Relaxed crystal structures

Na2MnTe2 (Ibam), relaxed in r2SCAN:
{"group": "Ibam", "cell": {"a": 7.179, "b": 12.808, "c": 6.398}, "sites": [["Na", "8j", 0.1629, 0.3636, 0], ["Mn", "4a", 0, 0, 0.25], ["Te", "8j", 0.2211, 0.1184, 0]]}

Na2Sr2MnTe4 (P42/mmc), relaxed in r2SCAN:
{"group": "P4_2/mmc", "cell": {"a": 9.499, "c": 6.597}, "sites": [["Mn", "2e", 0, 0, 0.25], ["Te", "4j", 0.2291, 0, 0], ["Na", "4l", 0.2993, 0, 0.5], ["Te", "4m", 0.2532, 0.5, 0], ["Sr", "4k", 0.2563, 0.5, 0.5]]}

Na4Sr5Mn2Te9 (I4/mmm), relaxed in r2SCAN:
{"group": "I4/mmm", "cell": {"a": 14.234, "c": 6.611}, "sites": [["Mn", "4d", 0, 0.5, 0.25], ["Te", "8i", 0.3478, 0, 0], ["Te", "8h", 0.3336, 0.3336, 0], ["Te", "2a", 0, 0, 0], ["Na", "8j", 0.1996, 0.5, 0], ["Sr", "8h", 0.1704, 0.1704, 0], ["Sr", "2b", 0, 0, 0.5]]}

Na2Bi2MnTe5 (P2/m), relaxed in r2SCAN:
{"group": "P2/m", "cell": {"a": 10.342, "b": 6.304, "c": 10.021, "beta": 90.43}, "sites": [["Mn", "2i", 0, 0.2374, 0], ["Te", "2m", 0.204, 0, 0.0969], ["Te", "2n", 0.0866, 0.5, 0.8096], ["Te", "1c", 0, 0, 0.5], ["Te", "1e", 0.5, 0.5, 0], ["Te", "2n", 0.2928, 0.5, 0.4235], ["Te", "2m", 0.4256, 0, 0.6963], ["Bi", "1f", 0, 0.5, 0.5], ["Bi", "1d", 0.5, 0, 0], ["Bi", "2m", 0.2966, 0, 0.4082], ["Na", "2n", 0.3899, 0.5, 0.7158], ["Na", "2n", 0.2373, 0.5, 0.1261]]}

Na4Ca5Mn2Te9 (I4/mmm), relaxed in r2SCAN:
{"group": "I4/mmm", "cell": {"a": 13.857, "c": 6.354}, "sites": [["Mn", "4d", 0, 0.5, 0.25], ["Te", "8i", 0.3417, 0, 0], ["Te", "8h", 0.333, 0.333, 0], ["Te", "2a", 0, 0, 0], ["Na", "8j", 0.1989, 0.5, 0], ["Ca", "8h", 0.1711, 0.1711, 0], ["Ca", "2b", 0, 0, 0.5]]}

Na4Ca5Mn2Te9 (C2/m), relaxed in r2SCAN:
{"group": "C2/m", "cell": {"a": 19.326, "b": 6.363, "c": 10.453, "beta": 108.04}, "sites": [["Mn", "4g", 0, 0.251, 0], ["Te", "4i", 0.105, 0, 0.1602], ["Te", "4i", 0.4488, 0, 0.1614], ["Te", "4i", 0.7734, 0, 0.1663], ["Te", "4i", 0.6719, 0, 0.5295], ["Te", "2c", 0, 0, 0.5], ["Na", "4i", 0.6296, 0, 0.2242], ["Na", "4i", 0.9334, 0, 0.2002], ["Ca", "4i", 0.2739, 0, 0.1492], ["Ca", "4i", 0.1669, 0, 0.5127], ["Ca", "2d", 0, 0.5, 0.5]]}

Na4Pb5Mn2Te9 (I4/mmm), relaxed in r2SCAN:
{"group": "I4/mmm", "cell": {"a": 13.984, "c": 6.501}, "sites": [["Mn", "4d", 0, 0.5, 0.25], ["Te", "8i", 0.3444, 0, 0], ["Te", "8h", 0.3326, 0.3326, 0], ["Te", "2a", 0, 0, 0], ["Na", "8j", 0.1988, 0.5, 0], ["Pb", "8h", 0.1721, 0.1721, 0], ["Pb", "2b", 0, 0, 0.5]]}

Na4MnO2Te2 (P42/mmc), relaxed in r2SCAN:
{"group": "P4_2/mmc", "cell": {"a": 9.193, "c": 5.754}, "sites": [["Na", "8n", 0.2091, 0.2091, 0.25], ["Mn", "2e", 0, 0, 0.25], ["O", "4j", 0.1585, 0, 0], ["Te", "4m", 0.1515, 0.5, 0]]}
